Relaxed structures: Fd-3m Si(111) on Pn-3m SiC2N4(110)

10 cells of Si(111) on 2 of SiC2N4(110), with [1-21] along [001]; the film is strained by −0.2% and −2.2% in the plane and +0.7% along its normal. The learned potential PET-MAD placed the film on the substrate, for up to three pairs of terminations. DFT then relaxed up to 6 Å on each side of the interface, with the rest of the substrate held and the rest of the film rigid, and the same atoms of each slab alone.

The strained slab of Fd-3m Si(111) alone (H10Si160), relaxed in r2SCAN+rVV10:
170
Lattice="6.6394 0 0 0 18.7791 0 0 0 38.4" pbc="T T F"
Si 5.602 2.782 6.734
Si 2.296 8.407 6.716
Si 5.613 14.048 6.713
Si 2.267 0.962 7.221
Si 5.608 10.29 7.649
Si 2.309 4.655 7.718
Si 5.62 6.532 7.694
Si 2.286 12.158 7.658
Si 2.278 15.886 7.661
Si 5.642 17.822 7.655
Si 0.057 1.061 7.905
Si 3.554 2.749 7.9
Si 0.014 4.498 7.948
Si 0.266 8.417 7.926
Si 3.325 10.134 7.933
Si 0.003 12.319 7.938
Si 3.583 14.028 7.92
Si 6.636 15.772 7.946
Si 3.329 6.694 7.951
Si 3.37 17.87 7.966
Si 0.066 0.898 10.288
Si 3.383 2.8 10.291
Si 0.065 4.652 10.335
Si 3.393 6.548 10.337
Si 0.078 8.412 10.319
Si 3.393 10.292 10.321
Si 0.071 12.173 10.322
Si 3.394 14.05 10.314
Si 0.074 15.919 10.327
Si 3.396 17.81 10.355
Si 4.513 0.924 11.123
Si 1.195 2.771 11.122
Si 4.504 4.663 11.13
Si 1.189 6.53 11.131
Si 4.522 8.422 11.133
Si 1.192 10.297 11.127
Si 4.51 12.168 11.127
Si 1.201 14.045 11.13
Si 4.514 15.925 11.135
Si 1.182 17.808 11.116
Si 4.518 0.904 13.482
Si 1.198 2.782 13.482
Si 4.518 4.66 13.482
Si 1.198 6.537 13.482
Si 4.518 8.415 13.482
Si 1.198 10.293 13.482
Si 4.518 12.171 13.482
Si 1.198 14.049 13.482
Si 4.518 15.927 13.482
Si 1.198 17.805 13.482
Si 2.317 0.904 14.286
Si 5.636 2.781 14.286
Si 2.317 4.659 14.286
Si 5.636 6.537 14.286
Si 2.317 8.415 14.286
Si 5.636 10.293 14.286
Si 2.317 12.171 14.286
Si 5.636 14.049 14.286
Si 2.317 15.927 14.286
Si 5.636 17.805 14.286
Si 2.305 0.904 16.638
Si 5.625 2.782 16.638
Si 2.305 4.66 16.638
Si 5.625 6.537 16.638
Si 2.305 8.415 16.638
Si 5.625 10.293 16.638
Si 2.305 12.171 16.638
Si 5.625 14.049 16.638
Si 2.305 15.927 16.638
Si 5.625 17.805 16.638
Si 0.104 0.904 17.442
Si 3.423 2.781 17.442
Si 0.104 4.659 17.442
Si 3.423 6.537 17.442
Si 0.104 8.415 17.442
Si 3.423 10.293 17.442
Si 0.104 12.171 17.442
Si 3.423 14.049 17.442
Si 0.104 15.927 17.442
Si 3.423 17.805 17.442
Si 0.092 0.904 19.794
Si 3.411 2.782 19.794
Si 0.092 4.66 19.794
Si 3.411 6.537 19.794
Si 0.092 8.415 19.794
Si 3.411 10.293 19.794
Si 0.092 12.171 19.794
Si 3.411 14.049 19.794
Si 0.092 15.927 19.794
Si 3.411 17.805 19.794
Si 4.53 0.904 20.598
Si 1.21 2.781 20.598
Si 4.53 4.659 20.598
Si 1.21 6.537 20.598
Si 4.53 8.415 20.598
Si 1.21 10.293 20.598
Si 4.53 12.171 20.598
Si 1.21 14.049 20.598
Si 4.53 15.927 20.598
Si 1.21 17.805 20.598
Si 4.518 0.904 22.95
Si 1.198 2.782 22.95
Si 4.518 4.66 22.95
Si 1.198 6.537 22.95
Si 4.518 8.415 22.95
Si 1.198 10.293 22.95
Si 4.518 12.171 22.95
Si 1.198 14.049 22.95
Si 4.518 15.927 22.95
Si 1.198 17.805 22.95
Si 2.317 0.904 23.754
Si 5.636 2.781 23.754
Si 2.317 4.659 23.754
Si 5.636 6.537 23.754
Si 2.317 8.415 23.754
Si 5.636 10.293 23.754
Si 2.317 12.171 23.754
Si 5.636 14.049 23.754
Si 2.317 15.927 23.754
Si 5.636 17.805 23.754
Si 2.316 0.908 26.1
Si 5.636 2.785 26.1
Si 2.316 4.663 26.1
Si 5.636 6.541 26.1
Si 2.316 8.419 26.1
Si 5.636 10.297 26.1
Si 2.316 12.175 26.1
Si 5.636 14.053 26.1
Si 2.316 15.931 26.1
Si 5.636 17.809 26.1
Si 0.117 0.908 26.901
Si 3.436 2.786 26.901
Si 0.117 4.664 26.901
Si 3.436 6.542 26.901
Si 0.117 8.42 26.901
Si 3.436 10.297 26.901
Si 0.117 12.175 26.901
Si 3.436 14.053 26.901
Si 0.117 15.931 26.901
Si 3.436 17.809 26.901
Si 0.115 0.911 29.248
Si 3.435 2.789 29.248
Si 0.115 4.667 29.248
Si 3.435 6.545 29.248
Si 0.115 8.423 29.248
Si 3.435 10.301 29.248
Si 0.115 12.179 29.248
Si 3.435 14.057 29.248
Si 0.115 15.935 29.248
Si 3.435 17.813 29.248
Si 4.556 0.912 30.02
Si 1.236 2.79 30.02
Si 4.556 4.668 30.02
Si 1.236 6.546 30.02
Si 4.556 8.424 30.02
Si 1.236 10.302 30.02
Si 4.556 12.18 30.02
Si 1.236 14.057 30.02
Si 4.556 15.935 30.02
Si 1.236 17.813 30.02
H 4.557 0.913 31.515
H 1.237 2.791 31.515
H 4.557 4.669 31.515
H 1.237 6.547 31.515
H 4.557 8.425 31.515
H 1.237 10.303 31.515
H 4.557 12.181 31.515
H 1.237 14.059 31.515
H 4.557 15.937 31.515
H 1.237 17.815 31.515
